Relaxed structures from a DFT study of these cases:
- trichloro(cyclopentadienyl)hafnium adsorbed on a full inhibitor layer of acetylacetone (enol) (bound by Hacac + NH2* → C5H7O2* + NH3; 3.4 per nm²) on amorphous Si3N4 with 4.3 NH2 and 4.3 NH per nm²
- the reaction [C5H7O2]* + HfCpCl3 → Cl* + [C5H7O2]Hf(C5H5)Cl2 (HfCpCl3 = trichloro(cyclopentadienyl)hafnium) at a full inhibitor layer of acetylacetone (enol) (bound by Hacac + NH2* → C5H7O2* + NH3; 3.4 per nm²) on amorphous Si3N4 with 4.3 NH2 and 4.3 NH per nm²
- the reaction N-H* + HfCpCl3 → N-Hf(C5H5)Cl2* + HCl (HfCpCl3 = trichloro(cyclopentadienyl)hafnium) at a full inhibitor layer of acetylacetone (enol) (bound by Hacac + NH2* → C5H7O2* + NH3; 3.4 per nm²) on amorphous Si3N4 with 4.3 NH2 and 4.3 NH per nm²
- trichloro(cyclopentadienyl)hafnium adsorbed on a full inhibitor layer of acetylacetone (enol) (bound by Hacac + NH2* → C5H7O2* + NH3; 3.4 per nm²), less one molecule per cell, on amorphous Si3N4 with 4.3 NH2 and 4.3 NH per nm²
- the reaction N-H* + HfCpCl3 → N-Hf(C5H5)Cl2* + HCl (HfCpCl3 = trichloro(cyclopentadienyl)hafnium) at a full inhibitor layer of acetylacetone (enol) (bound by Hacac + NH2* → C5H7O2* + NH3; 3.4 per nm²), less one molecule per cell, on amorphous Si3N4 with 4.3 NH2 and 4.3 NH per nm²
- the reaction [C5H7O2]* + HfCpCl3 → Cl* + [C5H7O2]Hf(C5H5)Cl2 (HfCpCl3 = trichloro(cyclopentadienyl)hafnium) at a full inhibitor layer of acetylacetone (enol) (bound by Hacac + NH2* → C5H7O2* + NH3; 3.4 per nm²), less one molecule per cell, on amorphous Si3N4 with 4.3 NH2 and 4.3 NH per nm²

They can include metastable forms and reference structures, such as a clean host or a free molecule. Learned potentials proposed many of the starting structures, and made any amorphous part.

A slab (C25Cl3H53HfN42O8Si31), relaxed in r2SCAN+rVV10 with the first 39 atoms held:
163
Lattice="10.7284 0 0 0.5929 10.8538 0 0 0 30" pbc="T T F"
H 2.188 4.547 6
H 5.754 2.33 6.18
H 10.494 4.261 6.169
H 3.997 7.335 6.398
H 6.981 8.052 6.418
H 3.483 2.948 6.589
H 6.258 10.457 6.727
H 5.228 4.859 6.786
Si 1.007 4.577 6.898
H 1.956 8.568 7.009
H 10.335 1.802 7.178
N 3.734 6.919 7.282
Si 5.192 1.868 7.478
N 3.711 2.662 7.536
N 8.811 6.255 7.483
H 2.967 10.382 7.474
N 5.474 0.144 7.553
H 8.732 0.884 7.606
H 11.187 8.916 7.608
N 0.959 6.191 7.706
Si 7.428 7.49 7.714
N 8.138 0.096 7.828
Si 4.791 5.75 7.882
Si 2.231 7.385 7.867
N 10.335 8.554 8.019
N 1.193 3.546 8.275
Si 10.277 6.88 8.401
N 3.258 10.443 8.433
Si 10.619 2.415 8.501
N 6.178 6.616 8.522
Si 6.697 0.455 8.707
N 6.376 2.136 8.839
Si 2.889 3.427 8.774
Si 9.291 9.658 8.783
Si 8.696 4.95 8.914
N 7.897 8.588 8.904
N 9.094 3.269 8.985
N 3.942 4.813 9.137
N 2.371 7.853 9.543
N 0.546 1.133 9.549
Si 2.267 0.798 9.612
Si 3.49 9.263 9.635
Si 7.494 3.026 9.834
N 9.796 5.969 9.783
N 7.276 4.738 9.896
N 3.068 2.274 10.007
N 4.989 8.639 10.018
Si 6.647 8.92 10.044
Si 6.428 6.201 10.216
N 7.117 10.531 10.348
N 9.661 10.514 10.312
Si 3.931 5.099 10.826
N 3.436 10.57 10.802
Si 10.545 0.252 10.887
Si 1.97 7.077 11.114
N 7.048 7.588 11.094
N 5.016 6.291 11.245
N 2.318 5.345 11.338
N 7.774 2.426 11.44
Si 10.032 5.754 11.443
Si 8.445 10.343 11.513
Si 3.671 2.453 11.62
N 4.661 3.792 11.595
Si 4.715 7.954 11.635
N 0.984 9.679 11.624
N 11.112 7.055 11.745
N 10.523 4.106 11.756
N 3.046 7.994 12.145
N 4.759 1.268 12.195
N 10.509 1.363 12.244
Si 9.433 2.768 12.26
Si 4.405 10.698 12.251
Si 1.412 4.232 12.351
Si 10.657 8.57 12.434
N 8.976 8.861 12.364
Si 6.457 1.717 12.522
H 5.115 4.059 12.458
N 8.729 6.026 12.518
Si 7.94 7.514 12.521
N 2.234 2.714 12.603
N 5.301 9.279 12.604
N 7.429 0.39 12.916
Si 2.162 9.354 12.865
Si 1.289 1.37 13.179
H 8.529 5.269 13.169
N 2.96 10.837 13.301
H 5.323 9.073 13.61
O 6.226 2.854 13.722
H 7.758 10.653 13.697
N 9.021 3.278 13.82
O 1.126 4.808 13.914
H 3.415 6.219 13.924
O 7.028 7.593 13.921
N 0.881 8.796 13.883
H 3.803 4.497 14.076
H 8.466 2.683 14.413
H 9.727 3.736 14.396
H 6.139 5.239 14.417
C 3.362 5.356 14.593
O 0.737 1.59 14.746
H 0.988 8.152 14.656
C 1.953 5.044 14.94
C 6.299 3.189 15.006
H 9.306 6.599 15.039
H 10.326 10.607 15.017
O 5.675 0.268 15.069
O 4.499 8.241 15.085
H 9.415 8.361 15.058
C 6.546 4.638 15.23
C 7.429 7.639 15.202
H 7.626 4.807 15.27
H 3.048 2.593 15.357
H 3.371 0.874 15.538
H 9.052 1.291 15.481
H 3.944 5.57 15.483
C 8.881 7.505 15.481
C 9.241 0.282 15.84
C 1.37 1.386 15.895
C 2.814 1.717 15.959
C 5.948 0.926 16.076
C 6.211 2.344 16.067
O 9.967 4.476 16.116
C 5.111 8.04 16.136
H 8.908 10.631 16.104
C 1.555 4.99 16.237
H 6.128 4.97 16.178
C 6.538 7.8 16.214
H 9.08 7.491 16.549
C 0.257 4.646 16.788
C 10.146 0.301 17.014
C 0.725 0.851 16.977
H 3.135 1.879 16.987
H 6.344 2.815 17.034
H 2.324 5.218 16.965
H 6.958 7.732 17.211
H 3.359 8.373 17.327
H 6.658 10.052 17.32
C 5.975 0.274 17.437
C 4.381 8.028 17.45
Cl 0.803 8.022 17.667
H 1.291 0.79 17.898
H 4.355 7.009 17.852
H 5.038 0.491 17.96
H 6.79 0.662 18.051
O 10.314 10.602 18.07
H 4.894 8.629 18.204
C 10.945 4.474 18.285
H 0.784 3.581 18.568
H 9.917 4.348 18.618
H 0.683 5.327 18.782
H 8.086 9.19 19.025
H 9.325 6.847 19.444
Hf 11.142 9.408 19.658
C 8.698 8.94 19.877
C 9.36 7.708 20.092
Cl 0.527 0.721 20.467
Cl 2.451 8.485 20.513
C 9.049 9.816 20.927
H 8.742 10.846 21.03
C 10.116 7.822 21.282
H 10.76 7.065 21.699
C 9.929 9.126 21.795
H 10.408 9.538 22.67

A slab (C25Cl3H53HfN42O8Si31), relaxed in r2SCAN+rVV10 with the first 39 atoms held:
163
Lattice="10.7284 0 0 0.5929 10.8538 0 0 0 30" pbc="T T F"
H 2.188 4.547 6
H 5.754 2.33 6.18
H 10.494 4.261 6.169
H 3.997 7.335 6.398
H 6.981 8.052 6.418
H 3.483 2.948 6.589
H 6.258 10.457 6.727
H 5.228 4.859 6.786
Si 1.007 4.577 6.898
H 1.956 8.568 7.009
H 10.335 1.802 7.178
N 3.734 6.919 7.282
Si 5.192 1.868 7.478
N 3.711 2.662 7.536
N 8.811 6.255 7.483
H 2.967 10.382 7.474
N 5.474 0.144 7.553
H 8.732 0.884 7.606
H 11.187 8.916 7.608
N 0.959 6.191 7.706
Si 7.428 7.49 7.714
N 8.138 0.096 7.828
Si 4.791 5.75 7.882
Si 2.231 7.385 7.867
N 10.335 8.554 8.019
N 1.193 3.546 8.275
Si 10.277 6.88 8.401
N 3.258 10.443 8.433
Si 10.619 2.415 8.501
N 6.178 6.616 8.522
Si 6.697 0.455 8.707
N 6.376 2.136 8.839
Si 2.889 3.427 8.774
Si 9.291 9.658 8.783
Si 8.696 4.95 8.914
N 7.897 8.588 8.904
N 9.094 3.269 8.985
N 3.942 4.813 9.137
N 2.371 7.853 9.543
N 0.545 1.132 9.549
Si 2.266 0.798 9.611
Si 3.49 9.263 9.635
Si 7.494 3.026 9.834
N 9.795 5.969 9.784
N 7.276 4.738 9.897
N 3.068 2.274 10.007
N 4.989 8.638 10.016
Si 6.648 8.92 10.044
Si 6.429 6.201 10.216
N 7.117 10.531 10.348
N 9.66 10.513 10.314
Si 3.932 5.1 10.826
N 3.435 10.57 10.801
Si 10.545 0.251 10.889
Si 1.97 7.078 11.114
N 7.05 7.587 11.093
N 5.017 6.291 11.245
N 2.319 5.346 11.337
N 7.774 2.426 11.44
Si 10.031 5.755 11.444
Si 8.444 10.344 11.515
Si 3.671 2.453 11.619
N 4.662 3.793 11.595
Si 4.713 7.954 11.634
N 0.984 9.679 11.628
N 11.111 7.057 11.744
N 10.523 4.107 11.757
N 3.046 7.994 12.144
N 4.759 1.269 12.197
N 10.51 1.364 12.243
Si 4.404 10.698 12.248
Si 9.434 2.769 12.259
Si 1.413 4.234 12.35
Si 10.656 8.57 12.437
N 8.975 8.862 12.369
Si 6.457 1.72 12.524
H 5.114 4.06 12.458
N 8.731 6.029 12.522
Si 7.938 7.514 12.522
N 2.234 2.714 12.603
N 5.304 9.282 12.597
N 7.424 0.39 12.918
Si 2.163 9.352 12.869
Si 1.29 1.37 13.179
H 8.53 5.27 13.171
N 2.961 10.836 13.3
H 5.319 9.072 13.602
O 6.219 2.848 13.729
H 7.752 10.657 13.701
N 9.022 3.277 13.818
O 1.131 4.811 13.913
H 3.434 6.192 13.934
O 7.016 7.593 13.917
N 0.88 8.794 13.886
H 3.807 4.465 14.081
H 8.469 2.681 14.411
H 9.726 3.738 14.395
H 6.145 5.24 14.402
C 3.373 5.327 14.599
O 0.744 1.591 14.746
H 0.987 8.149 14.659
C 1.96 5.027 14.942
C 6.313 3.195 15.01
O 4.464 8.222 15.031
H 10.326 10.642 14.97
O 5.693 0.267 15.121
H 9.272 6.614 15.074
H 9.387 8.374 15.069
C 6.56 4.648 15.217
H 7.641 4.818 15.247
C 7.397 7.659 15.201
H 3.053 2.583 15.399
H 3.374 0.858 15.516
H 9.028 1.3 15.488
H 3.956 5.533 15.491
C 8.846 7.526 15.5
C 9.234 0.281 15.809
C 1.372 1.362 15.893
C 2.818 1.685 15.97
C 5.954 0.946 16.117
C 6.233 2.362 16.08
O 9.964 4.49 16.105
C 5.072 8.107 16.099
H 8.907 10.61 16.055
C 1.559 4.965 16.238
H 6.151 4.988 16.165
C 6.493 7.846 16.2
H 9.036 7.526 16.57
C 0.254 4.64 16.782
C 10.133 0.279 16.989
C 0.719 0.814 16.963
H 3.139 1.807 17.003
H 6.372 2.848 17.039
H 2.331 5.17 16.969
H 6.905 7.814 17.2
C 4.315 8.25 17.392
H 3.738 9.177 17.371
C 5.976 0.335 17.497
H 3.568 7.455 17.464
H 6.298 10.139 17.45
Cl 0.808 8.013 17.703
H 6.976 0.438 17.932
H 1.28 0.74 17.886
O 10.285 10.584 18.039
H 5.289 0.865 18.161
C 10.932 4.457 18.277
H 4.941 8.225 18.283
H 0.711 3.526 18.55
H 9.897 4.39 18.607
H 0.721 5.273 18.785
H 8.146 8.889 18.864
H 9.509 6.731 19.697
Hf 11.114 9.429 19.664
C 8.702 8.805 19.785
C 9.43 7.672 20.218
Cl 0.474 0.767 20.426
Cl 2.416 8.538 20.565
C 8.907 9.843 20.72
H 8.525 10.85 20.651
C 10.079 8.009 21.43
C 9.761 9.352 21.737
H 10.737 7.37 21.996
H 10.135 9.917 22.575

A slab (C25Cl3H53HfN42O8Si31), relaxed in r2SCAN+rVV10 with the first 39 atoms held:
163
Lattice="10.7284 0 0 0.5929 10.8538 0 0 0 30" pbc="T T F"
H 2.188 4.547 6
H 5.754 2.33 6.18
H 10.494 4.261 6.169
H 3.997 7.335 6.398
H 6.981 8.052 6.418
H 3.483 2.948 6.589
H 6.258 10.457 6.727
H 5.228 4.859 6.786
Si 1.007 4.577 6.898
H 1.956 8.568 7.009
H 10.335 1.802 7.178
N 3.734 6.919 7.282
Si 5.192 1.868 7.478
N 3.711 2.662 7.536
N 8.811 6.255 7.483
H 2.967 10.382 7.474
N 5.474 0.144 7.553
H 8.732 0.884 7.606
H 11.187 8.916 7.608
N 0.959 6.191 7.706
Si 7.428 7.49 7.714
N 8.138 0.096 7.828
Si 4.791 5.75 7.882
Si 2.231 7.385 7.867
N 10.335 8.554 8.019
N 1.193 3.546 8.275
Si 10.277 6.88 8.401
N 3.258 10.443 8.433
Si 10.619 2.415 8.501
N 6.178 6.616 8.522
Si 6.697 0.455 8.707
N 6.376 2.136 8.839
Si 2.889 3.427 8.774
Si 9.291 9.658 8.783
Si 8.696 4.95 8.914
N 7.897 8.588 8.904
N 9.094 3.269 8.985
N 3.942 4.813 9.137
N 2.371 7.853 9.543
N 0.548 1.131 9.546
Si 2.269 0.798 9.611
Si 3.49 9.263 9.636
Si 7.494 3.026 9.834
N 9.794 5.97 9.785
N 7.276 4.739 9.897
N 3.069 2.275 10.007
N 4.989 8.639 10.02
Si 6.647 8.92 10.044
Si 6.428 6.201 10.216
N 7.116 10.531 10.348
N 9.661 10.515 10.31
Si 3.93 5.1 10.826
N 3.437 10.571 10.802
Si 10.547 0.249 10.882
Si 1.969 7.078 11.115
N 7.048 7.588 11.094
N 5.016 6.291 11.245
N 2.317 5.346 11.338
N 7.776 2.426 11.439
Si 10.03 5.756 11.446
Si 8.445 10.345 11.511
Si 3.673 2.453 11.619
N 4.662 3.794 11.595
Si 4.713 7.955 11.637
N 0.985 9.676 11.621
N 11.11 7.057 11.748
N 10.521 4.109 11.763
N 3.045 7.994 12.147
N 4.761 1.27 12.198
N 10.512 1.36 12.235
Si 9.436 2.766 12.258
Si 4.406 10.699 12.252
Si 1.413 4.235 12.352
Si 10.656 8.573 12.437
N 8.975 8.863 12.361
Si 6.46 1.721 12.525
H 5.114 4.062 12.458
N 8.728 6.029 12.523
Si 7.938 7.517 12.522
N 2.234 2.714 12.601
N 5.299 9.28 12.607
N 7.43 0.391 12.916
Si 2.16 9.355 12.865
Si 1.289 1.371 13.172
H 8.526 5.28 13.181
N 2.959 10.838 13.299
H 5.318 9.075 13.613
O 6.232 2.854 13.727
H 7.751 10.652 13.692
N 9.031 3.233 13.832
O 1.138 4.813 13.916
O 7.027 7.601 13.921
N 0.877 8.806 13.885
H 3.467 6.147 13.953
H 3.808 4.411 14.09
H 8.565 2.563 14.422
H 9.725 3.725 14.393
H 6.168 5.244 14.419
C 3.388 5.277 14.612
O 0.73 1.595 14.738
H 0.982 8.16 14.657
H 9.554 0.32 14.922
C 1.969 5.002 14.949
C 6.305 3.193 15.009
H 9.396 8.442 15.036
O 5.674 0.274 15.075
H 9.324 6.679 15.056
O 4.479 8.206 15.084
C 6.58 4.639 15.226
H 7.663 4.787 15.246
C 7.426 7.673 15.202
H 3.1 2.41 15.296
H 3.97 5.463 15.509
C 8.882 7.585 15.48
H 3.342 0.7 15.634
C 9.107 0.42 15.908
C 1.352 1.321 15.877
H 8.664 1.419 15.979
C 2.808 1.597 15.96
C 5.891 0.942 16.088
C 6.175 2.358 16.075
O 9.957 4.524 16.094
C 5.087 7.939 16.123
H 8.91 10.54 16.054
C 1.562 4.937 16.243
H 6.185 4.979 16.181
C 6.527 7.797 16.211
H 9.085 7.594 16.548
C 10.976 4.633 16.777
C 0.698 0.767 16.944
C 10.095 0.289 17.01
H 3.101 1.83 16.984
H 6.288 2.835 17.041
H 2.335 5.123 16.979
H 6.941 7.735 17.21
H 3.266 7.803 17.257
C 4.34 7.745 17.415
H 6.12 10.133 17.386
C 5.863 0.309 17.458
H 1.287 0.644 17.844
Cl 0.751 7.975 17.801
H 6.869 0.331 17.89
H 4.601 6.787 17.874
H 5.216 0.871 18.136
H 4.626 8.508 18.146
O 10.269 10.576 18.061
C 10.915 4.418 18.267
H 0.655 3.46 18.517
H 9.877 4.387 18.594
H 0.734 5.199 18.797
H 8.169 8.8 18.985
Hf 11.124 9.479 19.708
C 8.737 8.801 19.903
H 9.606 6.751 19.956
Cl 0.476 0.853 20.381
C 9.502 7.724 20.41
H 7.909 0.041 20.624
Cl 2.461 8.641 20.581
C 8.915 9.908 20.761
C 10.149 8.165 21.588
C 9.791 9.516 21.803
H 10.831 7.588 22.19
H 10.154 10.15 22.595

A slab (C20H48N42O8Si31), relaxed in r2SCAN+rVV10 with the first 39 atoms held:
149
Lattice="10.7284 0 0 0.5929 10.8538 0 0 0 27.5" pbc="T T F"
H 2.188 4.547 6
H 5.754 2.33 6.18
H 10.494 4.261 6.169
H 3.997 7.335 6.398
H 6.981 8.052 6.417
H 3.483 2.948 6.589
H 6.258 10.457 6.727
H 5.228 4.859 6.786
Si 1.007 4.577 6.898
H 1.956 8.568 7.009
H 10.335 1.802 7.178
N 3.734 6.919 7.282
Si 5.192 1.868 7.478
N 3.711 2.662 7.536
N 8.811 6.255 7.483
H 2.967 10.382 7.474
N 5.474 0.144 7.553
H 8.732 0.884 7.605
H 11.187 8.916 7.608
N 0.959 6.191 7.706
Si 7.428 7.49 7.714
N 8.138 0.096 7.828
Si 4.791 5.75 7.882
Si 2.231 7.385 7.867
N 10.335 8.554 8.019
N 1.193 3.546 8.275
Si 10.277 6.88 8.401
N 3.258 10.443 8.433
Si 10.619 2.415 8.501
N 6.178 6.616 8.522
Si 6.697 0.455 8.707
N 6.376 2.136 8.839
Si 2.889 3.427 8.774
Si 9.291 9.658 8.783
Si 8.696 4.95 8.914
N 7.897 8.588 8.904
N 9.094 3.269 8.985
N 3.942 4.813 9.137
N 2.371 7.853 9.543
Si 2.265 0.799 9.611
N 0.544 1.132 9.55
Si 3.489 9.264 9.635
Si 7.496 3.026 9.838
N 9.793 5.967 9.787
N 7.275 4.739 9.896
N 3.071 2.273 10.003
N 4.988 8.639 10.015
Si 6.647 8.92 10.043
Si 6.427 6.2 10.215
N 7.115 10.532 10.348
N 9.661 10.513 10.315
Si 3.931 5.1 10.824
N 3.431 10.571 10.801
Si 10.547 0.252 10.893
Si 1.964 7.078 11.111
N 7.054 7.585 11.088
N 5.016 6.292 11.245
N 2.313 5.344 11.323
N 7.777 2.435 11.448
Si 10.023 5.755 11.451
Si 8.443 10.346 11.514
Si 3.667 2.453 11.618
N 4.659 3.794 11.597
Si 4.706 7.956 11.63
N 0.983 9.677 11.63
N 11.105 7.056 11.744
N 10.51 4.11 11.782
N 3.042 7.991 12.143
N 4.758 1.271 12.197
N 10.511 1.357 12.25
Si 9.437 2.758 12.284
Si 1.415 4.229 12.339
Si 4.399 10.702 12.25
Si 10.653 8.57 12.437
N 8.97 8.864 12.373
Si 6.456 1.726 12.526
H 5.086 4.064 12.472
N 8.724 6.034 12.538
Si 7.928 7.52 12.523
N 2.229 2.712 12.592
N 5.302 9.284 12.59
N 7.425 0.394 12.918
Si 2.16 9.351 12.874
Si 1.286 1.371 13.204
H 8.533 5.295 13.209
N 2.962 10.834 13.301
H 5.318 9.082 13.593
O 6.213 2.849 13.736
H 7.753 10.66 13.701
H 3.637 6.016 13.772
N 9.051 3.19 13.879
O 1.166 4.854 13.891
O 6.978 7.595 13.904
N 0.878 8.783 13.887
H 3.758 4.29 14.193
H 9.749 3.698 14.42
H 6.234 5.224 14.397
H 8.65 2.477 14.473
C 3.439 5.275 14.55
H 0.994 8.11 14.634
O 0.794 1.618 14.769
H 9.522 0.091 14.862
C 1.991 5.216 14.868
C 6.372 3.182 15.009
O 4.376 8.166 14.99
H 9.284 8.508 15.007
O 5.686 0.266 15.113
H 3.469 1.697 15.143
H 9.235 6.749 15.102
C 6.618 4.634 15.228
C 7.332 7.709 15.191
H 7.695 4.805 15.308
H 4.017 5.536 15.43
C 8.784 7.665 15.493
C 9.344 0.152 15.937
C 1.513 1.227 15.852
C 2.832 1.895 16.009
C 6.018 0.927 16.099
C 6.326 2.335 16.072
H 2.681 2.976 16.079
O 10.015 4.766 16.056
C 1.539 5.508 16.119
C 4.976 8.041 16.058
H 9.215 1.21 16.181
H 6.164 4.975 16.158
C 6.406 7.85 16.178
H 9.04 10.446 16.195
C 10.93 5.339 16.648
H 8.981 7.738 16.559
C 1.051 0.305 16.723
C 11.104 10.439 16.702
H 2.284 5.879 16.811
H 3.343 1.548 16.905
H 6.511 2.804 17.032
H 6.809 7.848 17.184
H 3.157 8.313 17.167
C 4.206 8.093 17.358
O 10.978 9.409 17.361
H 6.632 10.067 17.382
H 1.717 0.016 17.527
C 6.072 0.295 17.471
H 4.297 7.137 17.885
H 6.97 0.601 18.011
C 10.709 5.91 18.028
H 10.891 6.99 18.017
H 4.626 8.852 18.025
H 5.213 0.634 18.059
H 9.692 5.705 18.356
H 0.689 5.474 18.737

A slab (C20Cl3H48HfN43O6Si31), relaxed in r2SCAN+rVV10 with the first 39 atoms held:
152
Lattice="10.7284 0 0 0.5929 10.8538 0 0 0 30" pbc="T T F"
H 2.188 4.547 6
H 5.754 2.33 6.18
H 10.494 4.261 6.169
H 3.997 7.335 6.398
H 6.981 8.052 6.417
H 3.483 2.948 6.589
H 6.258 10.457 6.727
H 5.228 4.859 6.786
Si 1.007 4.577 6.898
H 1.956 8.568 7.009
H 10.335 1.802 7.178
N 3.734 6.919 7.282
Si 5.192 1.868 7.478
N 3.711 2.662 7.536
N 8.811 6.255 7.483
H 2.967 10.382 7.474
N 5.474 0.144 7.553
H 8.732 0.884 7.606
H 11.187 8.916 7.608
N 0.959 6.191 7.706
Si 7.428 7.49 7.714
N 8.138 0.096 7.828
Si 4.791 5.75 7.882
Si 2.231 7.385 7.867
N 10.335 8.554 8.019
N 1.193 3.546 8.275
Si 10.277 6.88 8.401
N 3.258 10.443 8.433
Si 10.619 2.415 8.501
N 6.178 6.616 8.522
Si 6.697 0.455 8.707
N 6.376 2.136 8.839
Si 2.889 3.427 8.774
Si 9.291 9.658 8.783
Si 8.696 4.95 8.914
N 7.897 8.588 8.904
N 9.094 3.269 8.985
N 3.942 4.813 9.137
N 2.371 7.853 9.543
Si 2.256 0.796 9.611
N 0.534 1.13 9.555
Si 3.486 9.263 9.633
Si 7.5 3.027 9.841
N 9.796 5.964 9.788
N 7.275 4.739 9.895
N 3.064 2.266 10.002
N 4.987 8.642 10.009
Si 6.646 8.92 10.04
Si 6.426 6.199 10.215
N 7.108 10.532 10.348
N 9.65 10.503 10.324
Si 3.933 5.097 10.825
N 3.423 10.567 10.8
Si 10.531 0.257 10.9
Si 1.964 7.078 11.107
N 7.051 7.587 11.091
N 5.013 6.295 11.236
N 2.313 5.348 11.318
N 7.8 2.454 11.457
Si 10.026 5.759 11.454
Si 8.426 10.337 11.522
Si 3.667 2.449 11.616
N 4.65 3.787 11.579
Si 4.706 7.956 11.62
N 0.968 9.689 11.65
N 11.104 7.062 11.739
N 10.52 4.123 11.812
N 3.04 7.995 12.137
N 4.747 1.268 12.234
Si 4.39 10.7 12.244
N 10.502 1.367 12.256
Si 9.44 2.774 12.292
H 5.151 3.986 12.443
Si 1.433 4.238 12.35
Si 10.647 8.567 12.445
N 8.958 8.861 12.399
Si 6.462 1.776 12.546
N 8.723 6.034 12.536
Si 7.915 7.512 12.534
N 2.227 2.71 12.594
N 5.292 9.279 12.597
N 7.397 0.394 12.908
Si 2.156 9.348 12.876
Si 1.284 1.373 13.198
H 8.547 5.309 13.225
N 2.956 10.833 13.306
H 3.663 6.122 13.642
H 5.237 9.039 13.594
H 7.826 10.674 13.725
N 6.204 2.917 13.794
N 9.049 3.212 13.908
O 1.246 4.87 13.907
O 6.955 7.552 13.916
N 0.886 8.754 13.892
H 7 3.435 14.146
H 3.882 4.421 14.087
H 9.781 3.687 14.438
C 3.537 5.395 14.445
H 8.706 2.453 14.483
H 5.543 2.69 14.523
H 1.027 8.045 14.6
H 10.22 10.794 14.744
O 0.756 1.611 14.755
C 2.109 5.283 14.831
H 9.389 8.048 14.943
O 4.356 8.35 15.025
H 3.399 1.739 15.208
C 7.304 7.682 15.204
H 4.153 5.694 15.287
H 8.981 6.377 15.345
C 8.727 7.421 15.547
C 9.33 0.033 15.788
C 1.438 1.264 15.869
H 9.092 1.086 15.962
H 9.045 10.275 15.988
C 2.742 1.952 16.057
H 2.584 3.035 16.095
C 1.697 5.586 16.095
C 4.983 8.254 16.083
O 10.263 4.612 16.191
C 6.405 7.997 16.179
H 8.932 7.641 16.592
C 0.408 5.325 16.692
H 2.449 6.023 16.741
C 11.037 10.46 16.705
C 0.957 0.363 16.754
Cl 6.019 0.689 16.864
H 3.227 1.626 16.973
Cl 6.059 4.385 17.024
H 6.818 8.026 17.179
H 3.198 8.583 17.224
C 4.257 8.399 17.398
O 10.872 9.509 17.472
H 1.59 0.129 17.602
H 9.262 3.136 17.702
C 10.919 5.962 18.045
H 11.086 7.042 17.991
H 4.389 7.498 18.004
H 4.684 9.229 17.968
H 8.78 0.563 18.44
Hf 6.282 2.474 18.36
H 9.908 5.76 18.391
C 8.719 2.793 18.577
H 0.908 5.559 18.766
C 8.46 1.454 18.958
C 8.107 3.641 19.538
H 8.103 4.72 19.513
Cl 4.318 2.407 19.634
C 7.676 1.477 20.137
C 7.466 2.83 20.501
H 7.291 0.613 20.659
H 6.889 3.176 21.344
